Relaxed surfaces of ZnNi3 (Pm-3m)

Miller indices refer to the conventional cell with roughly a = 3.5 Å. A slab's termination, or an adsorbate's site, needn't be the most stable one. Unless it was free, the lattice is the bulk crystal's, which may come from another functional.

A (111) slab (18 Ni and 6 Zn atoms, net moment 8.8 μB), relaxed in r2SCAN+rVV10:
24
Lattice="4.977 0 0 2.4885 4.3102 0 0 0 24.1392" pbc="T T F"
Zn 0 0 6.894
Ni 2.488 0.004 7.055
Ni 1.248 2.153 7.055
Ni 3.729 2.153 7.055
Ni 1.23 0.71 9.013
Ni 3.747 0.71 9.013
Ni 2.488 2.889 9.013
Zn 4.977 2.873 9.061
Zn 2.488 1.437 11.042
Ni 4.977 1.43 11.058
Ni 3.727 3.595 11.058
Ni 6.227 3.595 11.058
Zn 0 0 13.097
Ni 2.488 0.006 13.081
Ni 1.25 2.152 13.081
Ni 3.727 2.152 13.081
Ni 1.258 0.726 15.126
Ni 3.719 0.726 15.126
Ni 2.488 2.857 15.126
Zn 4.977 2.873 15.078
Ni 4.977 1.432 17.084
Ni 3.729 3.594 17.084
Ni 6.225 3.594 17.084
Zn 2.488 1.437 17.246

A (100) slab (9 Ni and 3 Zn atoms, net moment 4.7 μB), relaxed in r2SCAN+rVV10 with the first 4 atoms held:
12
Lattice="3.5192 0 0 0 3.5192 0 0 0 22.7781" pbc="T T F"
Ni 1.76 0 10.509
Ni 0 1.76 10.509
Zn 0 0 12.269
Ni 1.76 1.76 12.269
Ni 1.76 0 7.017
Ni 0 1.76 7.017
Ni 1.76 1.76 8.706
Zn 0 0 8.771
Ni 1.76 0 14.039
Ni 0 1.76 14.039
Ni 1.76 1.76 15.684
Zn 0 0 15.844

A (110) slab (30 Ni and 10 Zn atoms, net moment 15.1 μB), relaxed in r2SCAN+rVV10:
40
Lattice="4.977 0 0 0 7.0385 0 0 0 26.4224" pbc="T T F"
Ni 1.234 5.279 7.202
Ni 3.743 5.279 7.202
Zn 0 0.143 8.154
Zn 0 3.376 8.154
Ni 2.488 0.002 8.282
Ni 2.488 3.517 8.282
Ni 1.255 1.76 9.467
Ni 3.722 1.76 9.467
Ni 1.227 5.279 9.499
Ni 3.75 5.279 9.499
Zn 2.488 0.001 10.747
Ni 0 3.524 10.712
Zn 2.488 3.519 10.747
Ni 0 7.034 10.712
Ni 1.241 1.76 11.956
Ni 3.736 1.76 11.956
Ni 1.239 5.279 11.98
Ni 3.738 5.279 11.98
Zn 0 0 13.211
Ni 2.488 0 13.211
Zn 0 3.519 13.211
Ni 2.488 3.519 13.211
Ni 1.239 1.76 14.443
Ni 3.738 1.76 14.443
Ni 1.241 5.279 14.467
Ni 3.736 5.279 14.467
Ni 0 0.005 15.71
Ni 0 3.515 15.71
Zn 2.488 3.52 15.676
Zn 2.488 7.038 15.676
Ni 1.227 1.76 16.924
Ni 3.75 1.76 16.924
Ni 1.255 5.279 16.956
Ni 3.722 5.279 16.956
Ni 2.488 3.521 18.14
Ni 2.488 7.037 18.14
Zn 0 3.662 18.269
Zn 0 6.896 18.269
Ni 1.234 1.76 19.22
Ni 3.743 1.76 19.22

A (211) slab (24 Ni and 8 Zn atoms, net moment 12.1 μB), relaxed in r2SCAN+rVV10 with the first 12 atoms held:
32
Lattice="4.977 0 0 0 6.0955 0 0 0 24.7555" pbc="T T F"
Zn 0 4.064 10.582
Ni 2.488 4.064 10.582
Ni 1.244 0 11.3
Ni 3.733 0 11.3
Ni 0 2.032 12.019
Zn 2.488 2.032 12.019
Ni 1.244 4.064 12.737
Ni 3.733 4.064 12.737
Zn 0 0 13.455
Ni 2.488 0 13.455
Ni 1.244 2.032 14.174
Ni 3.733 2.032 14.174
Ni 1.228 0.021 7.132
Ni 3.749 0.021 7.132
Zn 0 2.104 7.604
Ni 2.488 2.008 7.78
Ni 1.257 4.053 8.402
Ni 3.72 4.053 8.402
Ni 0 6.094 9.153
Zn 2.488 6.076 9.204
Ni 1.233 2.036 9.855
Ni 3.744 2.036 9.855
Ni 0 4.04 14.882
Zn 2.488 4.069 14.851
Ni 1.255 0.026 15.597
Ni 3.722 0.026 15.597
Ni 2.488 2.057 16.326
Zn 0 2.038 16.428
Ni 1.261 4.086 16.972
Ni 3.716 4.086 16.972
Ni 0 5.98 17.627
Zn 2.488 0.01 17.736

A (221) slab (54 Ni and 18 Zn atoms, net moment 27.7 μB), relaxed in r2SCAN+rVV10:
72
Lattice="4.977 0 0 0 14.9309 0 0 0 24.5377" pbc="T T F"
Ni 1.235 1.141 7.13
Ni 3.742 1.141 7.13
Zn 2.488 13.989 7.486
Zn 0 6.69 7.582
Ni 2.488 6.625 7.713
Ni 0 14.068 7.651
Ni 1.222 4.626 8.23
Ni 3.755 4.626 8.23
Ni 1.24 12.011 8.242
Ni 3.737 12.011 8.242
Zn 0 9.901 8.619
Ni 0 2.54 8.685
Zn 2.488 2.557 8.68
Ni 2.488 9.969 8.786
Ni 1.256 0.411 9.333
Ni 3.721 0.411 9.333
Ni 1.243 7.908 9.322
Ni 3.734 7.908 9.322
Ni 0 5.834 9.945
Ni 2.488 13.282 9.925
Zn 2.488 5.827 9.991
Zn 0 13.272 9.972
Ni 1.247 3.726 10.502
Ni 3.73 3.726 10.502
Ni 1.231 11.169 10.501
Ni 3.746 11.169 10.501
Zn 0 1.658 11.073
Ni 2.488 1.655 11.056
Ni 0 9.12 11.087
Zn 2.488 9.111 11.113
Ni 1.241 7.065 11.705
Ni 3.736 7.065 11.705
Ni 1.248 14.525 11.689
Ni 3.728 14.525 11.689
Zn 0 4.977 12.269
Ni 2.488 4.977 12.269
Ni 0 12.442 12.269
Zn 2.488 12.442 12.269
Ni 1.241 2.889 12.833
Ni 3.736 2.889 12.833
Ni 1.248 10.36 12.849
Ni 3.728 10.36 12.849
Zn 2.488 0.843 13.425
Ni 0 0.834 13.451
Zn 0 8.296 13.464
Ni 2.488 8.299 13.481
Ni 1.247 6.228 14.035
Ni 3.73 6.228 14.035
Ni 1.231 13.716 14.037
Ni 3.746 13.716 14.037
Zn 2.488 4.127 14.547
Ni 0 4.12 14.592
Zn 0 11.612 14.566
Ni 2.488 11.602 14.612
Ni 1.243 2.046 15.216
Ni 3.734 2.046 15.216
Ni 1.256 9.543 15.205
Ni 3.721 9.543 15.205
Ni 2.488 14.916 15.752
Zn 0 0.053 15.919
Ni 0 7.414 15.853
Zn 2.488 7.397 15.858
Ni 1.222 5.328 16.308
Ni 3.755 5.328 16.308
Ni 1.24 12.873 16.295
Ni 3.737 12.873 16.295
Ni 2.488 3.329 16.825
Ni 0 10.817 16.886
Zn 0 3.264 16.956
Zn 2.488 10.895 17.052
Ni 1.235 8.813 17.408
Ni 3.742 8.813 17.408

A (211) slab (48 Ni and 16 Zn atoms, net moment 24.6 μB), relaxed in r2SCAN+rVV10:
64
Lattice="4.977 0 0 0 12.191 0 0 0 25.4738" pbc="T T F"
Ni 1.227 0.008 7.146
Ni 3.75 0.008 7.146
Zn 0 2.081 7.615
Zn 0 8.135 7.726
Ni 2.488 1.989 7.78
Ni 2.488 8.246 7.848
Ni 1.235 10.164 8.421
Ni 3.742 10.164 8.421
Ni 1.25 4.013 8.471
Ni 3.727 4.013 8.471
Zn 2.488 6.082 9.016
Ni 0 6.06 9.109
Ni 0 12.188 9.174
Zn 2.488 12.166 9.227
Ni 1.23 2.028 9.864
Ni 3.746 2.028 9.864
Ni 1.233 8.097 9.867
Ni 3.744 8.097 9.867
Zn 0 4.064 10.598
Ni 2.488 4.088 10.569
Zn 0 10.142 10.598
Ni 2.488 10.14 10.592
Ni 1.249 6.095 11.268
Ni 3.728 6.095 11.268
Ni 1.237 12.186 11.323
Ni 3.74 12.186 11.323
Ni 0 2.025 12.01
Zn 2.488 2.039 12.003
Ni 0 8.118 12.036
Zn 2.488 8.123 12.03
Ni 1.244 4.069 12.727
Ni 3.733 4.069 12.727
Ni 1.244 10.154 12.747
Ni 3.733 10.154 12.747
Zn 0 6.1 13.443
Ni 2.488 6.104 13.437
Ni 2.488 0.007 13.463
Zn 0 12.184 13.471
Ni 1.251 2.037 14.151
Ni 3.726 2.037 14.151
Ni 1.239 8.127 14.206
Ni 3.738 8.127 14.206
Ni 0 4.082 14.881
Zn 2.488 4.08 14.876
Ni 0 10.135 14.905
Zn 2.488 10.158 14.876
Ni 1.258 0.004 15.609
Ni 3.719 0.004 15.609
Ni 1.256 6.126 15.607
Ni 3.721 6.126 15.607
Zn 0 2.057 16.247
Ni 2.488 2.035 16.3
Ni 2.488 8.163 16.364
Zn 0 8.141 16.458
Ni 1.239 10.21 17.002
Ni 3.738 10.21 17.002
Ni 1.254 4.059 17.053
Ni 3.723 4.059 17.053
Ni 0 5.977 17.626
Ni 0 0.042 17.694
Zn 2.488 6.088 17.748
Zn 2.488 12.142 17.859
Ni 1.261 2.024 18.328
Ni 3.716 2.024 18.328

A (221) slab (27 Ni and 9 Zn atoms, net moment 13.8 μB), relaxed in r2SCAN+rVV10 with the first 16 atoms held:
36
Lattice="4.977 0 0 2.4885 7.4655 0 0 0 23.9512" pbc="T T F"
Zn 2.488 5.806 9.923
Ni 4.977 5.806 9.923
Ni 1.244 3.733 10.509
Ni 3.733 3.733 10.509
Ni 2.488 1.659 11.096
Zn 4.977 1.659 11.096
Ni 3.733 7.051 11.682
Ni 6.221 7.051 11.682
Ni 2.488 4.977 12.269
Zn 4.977 4.977 12.269
Ni 1.244 2.903 12.855
Ni 3.733 2.903 12.855
Zn 2.488 0.829 13.442
Ni 4.977 0.829 13.442
Ni 3.733 6.221 14.028
Ni 6.221 6.221 14.028
Ni 1.235 1.172 7.137
Ni 3.742 1.172 7.137
Zn 4.977 6.558 7.471
Ni 2.488 6.633 7.632
Ni 3.743 4.579 8.205
Ni 6.211 4.579 8.205
Zn 2.488 2.538 8.718
Ni 4.977 2.523 8.711
Ni 1.259 0.413 9.342
Ni 3.718 0.413 9.342
Zn 2.488 4.129 14.557
Ni 4.977 4.117 14.601
Ni 1.243 2.037 15.227
Ni 3.734 2.037 15.227
Ni 4.977 7.426 15.76
Zn 4.977 0.019 15.895
Ni 3.742 5.368 16.295
Ni 6.212 5.368 16.295
Ni 2.488 3.352 16.826
Zn 4.977 3.294 16.944

A (311) slab (30 Ni and 10 Zn atoms, net moment 15.8 μB), relaxed in r2SCAN+rVV10:
40
Lattice="4.977 0 0 2.4885 8.2534 0 0 0 23.5298" pbc="T T F"
Zn 2.488 8.245 7.004
Ni 2.488 0.093 7.143
Ni 1.239 4.076 7.104
Ni 3.738 4.076 7.104
Zn 4.977 6.02 7.948
Ni 1.235 1.881 8.033
Ni 3.742 1.881 8.033
Ni 2.488 5.952 8.034
Ni 4.977 3.753 9.121
Ni 3.718 7.846 9.105
Ni 6.236 7.846 9.105
Zn 2.488 3.73 9.167
Ni 2.488 1.489 10.162
Zn 4.977 1.492 10.17
Ni 3.739 5.628 10.164
Ni 6.215 5.628 10.164
Ni 1.241 3.374 11.245
Ni 3.736 3.374 11.245
Ni 2.488 7.494 11.239
Zn 4.977 7.503 11.234
Ni 1.241 1.128 12.285
Ni 3.736 1.128 12.285
Zn 2.488 5.252 12.296
Ni 4.977 5.261 12.291
Ni 2.488 3.013 13.368
Zn 4.977 3.01 13.36
Ni 3.727 7.127 13.365
Ni 6.227 7.127 13.365
Ni 4.977 0.749 14.409
Zn 2.488 0.772 14.363
Ni 3.748 4.909 14.425
Ni 6.206 4.909 14.425
Ni 1.235 2.621 15.497
Ni 3.742 2.621 15.497
Ni 4.977 6.804 15.496
Zn 2.488 6.735 15.582
Ni 1.239 0.425 16.426
Ni 3.738 0.425 16.426
Ni 2.488 4.409 16.387
Zn 4.977 4.51 16.526

A (310) slab (30 Ni and 10 Zn atoms, net moment 15.4 μB), relaxed in r2SCAN+rVV10 with the first 16 atoms held:
40
Lattice="3.5192 0 0 0 11.1288 0 0 0 24.5524" pbc="T T F"
Ni 1.76 5.008 10.329
Ni 1.76 10.572 10.329
Ni 0 3.339 10.885
Zn 0 8.903 10.885
Ni 1.76 1.669 11.442
Ni 1.76 7.234 11.442
Ni 0 0 11.998
Zn 0 5.564 11.998
Ni 1.76 3.895 12.554
Ni 1.76 9.46 12.554
Zn 0 2.226 13.111
Ni 0 7.79 13.111
Ni 1.76 0.556 13.667
Ni 1.76 6.121 13.667
Ni 0 4.452 14.224
Zn 0 10.016 14.224
Ni 1.76 3.734 7.122
Ni 1.76 9.516 7.183
Zn 0 7.76 7.522
Ni 0 2.189 7.635
Ni 1.76 0.57 8.091
Ni 1.76 6.088 8.112
Zn 0 4.473 8.63
Ni 0 10.039 8.641
Ni 1.76 2.766 9.234
Ni 1.76 8.325 9.211
Zn 0 1.094 9.807
Ni 0 6.666 9.753
Ni 1.76 2.831 14.787
Ni 1.76 8.359 14.784
Ni 0 1.141 15.32
Zn 0 6.674 15.275
Ni 1.76 5.005 15.939
Ni 1.76 10.524 15.944
Ni 0 8.865 16.447
Zn 0 3.353 16.546
Ni 1.76 1.623 16.876
Ni 1.76 7.231 16.902
Zn 0 0.003 17.501
Ni 0 5.676 17.46

A (110) slab (15 Ni and 5 Zn atoms, net moment 7.6 μB), relaxed in r2SCAN+rVV10 with the first 8 atoms held:
20
Lattice="3.5192 0 0 0 4.977 0 0 0 25.1782" pbc="T T F"
Ni 1.76 1.244 10.723
Ni 1.76 3.733 10.723
Zn 0 0 11.967
Ni 0 2.488 11.967
Ni 1.76 1.244 13.211
Ni 1.76 3.733 13.211
Ni 0 0 14.455
Zn 0 2.488 14.455
Zn 0 0 6.985
Ni 0 2.488 7.095
Ni 1.76 1.238 8.208
Ni 1.76 3.739 8.208
Ni 0 0 9.482
Zn 0 2.488 9.508
Ni 1.76 1.243 15.688
Ni 1.76 3.734 15.688
Zn 0 0 16.966
Ni 0 2.488 16.981
Ni 1.76 1.266 18.065
Ni 1.76 3.711 18.065

A (210) slab (42 Ni and 14 Zn atoms, net moment 21.6 μB), relaxed in r2SCAN+rVV10:
56
Lattice="7.0385 0 0 0 7.8693 0 0 0 24.997" pbc="T T F"
Ni 0.003 2.317 7.173
Ni 1.771 6.368 7.201
Zn 6.995 4.728 7.732
Zn 3.546 4.7 7.799
Ni 1.706 0.751 7.856
Ni 5.325 0.785 7.896
Ni 3.56 7.103 8.545
Ni 7.01 7.087 8.546
Ni 1.737 3.146 8.558
Ni 5.299 3.141 8.58
Zn 3.508 1.605 9.294
Ni 5.283 5.525 9.298
Zn 0.008 1.56 9.449
Ni 1.752 5.471 9.359
Ni 3.523 3.922 10.131
Ni 7.034 3.935 10.136
Ni 1.781 7.857 10.143
Ni 5.26 7.864 10.154
Ni 1.776 2.356 10.939
Ni 5.262 2.353 10.942
Zn 3.524 6.284 10.914
Zn 7.034 6.299 10.918
Ni 0.007 0.777 11.74
Ni 3.514 0.785 11.711
Ni 1.755 4.721 11.703
Ni 5.285 4.722 11.688
Zn 0 3.141 12.493
Zn 3.519 3.154 12.504
Ni 1.761 7.079 12.496
Ni 5.28 7.085 12.501
Ni 1.766 1.574 13.309
Ni 5.274 1.574 13.294
Ni 3.526 5.519 13.257
Ni 7.034 5.511 13.286
Zn 0.005 0.012 14.083
Ni 1.743 3.942 14.055
Ni 5.295 3.939 14.058
Zn 3.515 7.866 14.079
Ni 1.741 6.301 14.843
Ni 0.004 2.374 14.866
Ni 3.515 2.36 14.861
Ni 5.301 6.308 14.854
Zn 3.528 4.736 15.548
Ni 5.271 0.825 15.638
Ni 1.764 0.77 15.699
Zn 7.027 4.69 15.703
Ni 5.256 3.15 16.439
Ni 1.779 3.155 16.417
Ni 0.041 7.062 16.452
Ni 3.491 7.077 16.451
Ni 1.805 5.511 17.101
Ni 5.225 5.544 17.141
Zn 0.027 1.595 17.198
Zn 3.476 1.567 17.265
Ni 3.522 3.978 17.824
Ni 5.29 7.796 17.796

A (210) slab (21 Ni and 7 Zn atoms, net moment 10.9 μB), relaxed in r2SCAN+rVV10 with the first 12 atoms held:
28
Lattice="3.5192 0 0 0 7.8693 0 0 0 24.2101" pbc="T T F"
Ni 1.76 0 10.138
Ni 0 3.935 10.138
Ni 1.76 2.361 10.925
Zn 0 6.295 10.925
Ni 0 0.787 11.712
Ni 1.76 4.722 11.712
Zn 0 3.148 12.498
Ni 1.76 7.082 12.498
Ni 1.76 1.574 13.285
Ni 0 5.508 13.285
Zn 0 0 14.072
Ni 1.76 3.935 14.072
Ni 0 2.268 7.105
Ni 1.76 6.376 7.161
Zn 0 4.686 7.702
Ni 1.76 0.779 7.815
Ni 1.76 3.134 8.527
Ni 0 7.085 8.543
Ni 1.76 5.478 9.343
Zn 0 1.565 9.397
Ni 1.76 6.288 14.841
Ni 0 2.361 14.855
Ni 1.76 0.753 15.708
Zn 0 4.675 15.672
Ni 1.76 3.139 16.4
Ni 0 7.04 16.395
Ni 1.76 5.565 17.08
Zn 0 1.553 17.166
